Relaxed crystal structures

Cr3ReN (P4/mmm), relaxed in r2SCAN:
{"group": "P4/mmm", "cell": {"a": 2.943, "c": 19.848}, "sites": [["Cr", "1a", 0, 0, 0], ["Cr", "2h", 0.5, 0.5, 0.107], ["Cr", "2g", 0, 0, 0.198], ["Cr", "2g", 0, 0, 0.3512], ["Cr", "2h", 0.5, 0.5, 0.4219], ["Re", "2h", 0.5, 0.5, 0.2725], ["Re", "1b", 0, 0, 0.5], ["N", "1c", 0.5, 0.5, 0], ["N", "2g", 0, 0, 0.1025]]}
